Relaxed point defects in Sr3Nb2O8 (R-3m)

Each is one defect in a periodic cell, named by the atoms that it adds and removes. Nearby atoms may have rearranged, and its site needn't be the most stable one. Unless it was free, the lattice is the bulk crystal's, which may come from another functional.

One Sr vacancy (Nb8O32Sr11, charge -2), loosely relaxed in r2SCAN:
51
Lattice="-5.9274 -3.4222 6.6989 0 6.8444 6.6989 -5.9274 3.4222 -6.6989" pbc="T T T"
Sr -5.951 3.396 -6.642
O -7.436 2.541 -4.701
O -4.425 2.551 -4.722
O -5.933 5.145 -4.731
Nb -8.963 1.661 -1.3
Nb -2.888 1.667 -1.31
Nb -5.929 6.927 -1.313
O -5.88 3.402 -0.665
O -9.095 1.555 0.543
O -2.707 1.556 0.529
O -5.946 7.153 0.525
Nb -5.911 3.426 1.16
O -7.466 4.337 1.721
O -4.362 4.327 1.745
O -5.914 1.635 1.751
O -7.31 -0.901 2.07
O -4.536 -0.885 2.085
O -10.352 4.347 2.076
O -1.49 4.376 2.084
O -9.005 6.777 2.093
O -2.891 6.784 2.077
Sr -9.5 1.361 2.936
Sr -2.389 1.362 2.937
Sr -5.92 7.511 2.934
Sr -5.944 0.264 3.813
Sr -8.659 4.981 3.806
Sr -3.178 5.005 3.819
O -7.422 2.562 4.472
O -4.425 2.553 4.487
O -5.921 5.156 4.494
O -8.682 0.024 4.81
O -3.149 0.022 4.834
O -10.251 2.718 4.823
O -1.6 2.712 4.812
O -7.486 7.513 4.808
O -4.368 7.516 4.815
Nb -5.924 3.422 5.185
O -5.939 0.316 6.248
O -8.631 4.96 6.243
O -3.224 4.967 6.258
Sr -8.766 1.776 6.668
Sr -3.08 1.779 6.67
Sr -5.929 6.741 6.671
O -5.934 3.405 7.06
Nb -5.931 0.089 8.085
Nb -8.804 5.082 8.082
Nb -3.055 5.077 8.1
Sr -5.915 3.427 9.53
O -5.935 1.808 11.415
O -7.326 4.213 11.424
O -4.548 4.227 11.456

One Nb vacancy (Nb7O32Sr12, charge -5), relaxed in r2SCAN:
51
Lattice="-5.9274 -3.4222 6.6989 0 6.8444 6.6989 -5.9274 3.4222 -6.6989" pbc="T T T"
O -5.942 5.063 -4.751
O -7.344 2.588 -4.712
O -4.502 2.606 -4.719
Sr -5.923 3.451 -2.905
Nb -8.859 1.721 -1.506
Nb -2.993 1.732 -1.507
Nb -5.934 6.807 -1.515
O -5.93 3.42 -0.562
Sr -5.93 10.248 -0.01
Sr -5.926 0.961 0.182
Sr -8.074 4.657 0.182
Sr -3.769 4.67 0.177
O -8.599 1.864 0.347
O -3.251 1.878 0.345
O -5.933 6.523 0.339
O -7.364 -0.883 1.911
O -4.475 -0.848 1.899
O -10.328 4.282 1.895
O -1.489 4.326 1.909
O -8.923 6.81 1.904
O -2.962 6.806 1.894
O -5.936 1.581 2.464
O -4.32 4.339 2.459
O -7.518 4.352 2.467
Sr -8.264 2.088 2.825
Sr -3.597 2.077 2.823
Sr -5.918 6.109 2.821
Sr -5.922 -0.224 3.844
Sr -9.083 5.256 3.849
Sr -2.772 5.255 3.852
O -8.876 0.025 4.511
O -2.976 0.014 4.515
O -10.364 2.549 4.503
O -1.512 2.562 4.504
O -7.41 7.645 4.512
O -4.448 7.666 4.513
O -7.536 2.516 5.086
O -4.341 2.487 5.078
O -5.909 5.247 5.075
Nb -5.928 3.412 5.448
O -5.94 -0.404 6.193
O -2.56 5.344 6.206
O -9.278 5.353 6.203
O -5.92 3.409 7.27
Nb -5.925 -0.038 8.009
Nb -8.934 5.154 8.016
Nb -2.919 5.154 8.017
Sr -5.931 3.437 9.459
O -5.922 1.762 11.307
O -7.362 4.25 11.329
O -4.499 4.255 11.328

Nb in place of one Sr atom (Nb9O32Sr11, charge +3), loosely relaxed in r2SCAN:
52
Lattice="-5.9274 -3.4222 6.6989 0 6.8444 6.6989 -5.9274 3.4222 -6.6989" pbc="T T T"
O -7.328 2.613 -4.059
O -4.557 2.628 -4.014
O -5.931 5.016 -4.022
Nb -5.967 3.41 -3.034
Nb -9.023 1.636 -1.274
Nb -2.807 1.609 -1.29
Nb -5.934 7.032 -1.291
O -5.899 3.44 -1.123
O -9.586 1.32 0.523
O -2.266 1.255 0.503
O -5.978 7.672 0.504
Nb -5.905 3.424 0.905
O -5.883 1.709 1.581
O -7.388 4.286 1.582
O -4.422 4.275 1.603
O -4.426 -0.861 1.981
O -7.46 -0.813 1.977
O -10.364 4.231 1.977
O -1.473 4.222 1.961
O -8.872 6.86 1.981
O -3.026 6.884 1.961
Sr -8.935 1.687 2.84
Sr -2.972 1.726 2.793
Sr -5.921 6.849 2.805
Sr -5.938 -0.078 3.918
Sr -8.955 5.164 3.922
Sr -2.855 5.199 3.897
O -7.45 2.525 4.463
O -4.425 2.502 4.485
O -5.974 5.173 4.468
O -8.705 -0.008 4.906
O -3.07 0.009 4.89
O -10.277 2.742 4.901
O -1.565 2.721 4.864
O -4.353 7.54 4.872
O -7.459 7.59 4.899
Nb -5.936 3.414 5.051
O -5.91 -0.259 6.344
O -2.853 5.194 6.323
O -9.129 5.291 6.347
Sr -8.654 1.848 6.635
Sr -3.169 1.847 6.624
Sr -5.913 6.576 6.625
O -5.977 3.416 6.905
Nb -2.841 5.202 8.148
Nb -5.912 -0.172 8.167
Nb -9.045 5.237 8.17
Sr -5.886 3.44 9.288
O -7.349 4.236 11.15
O -5.938 1.788 11.156
O -4.482 4.263 11.168
Sr -5.906 3.436 13.098
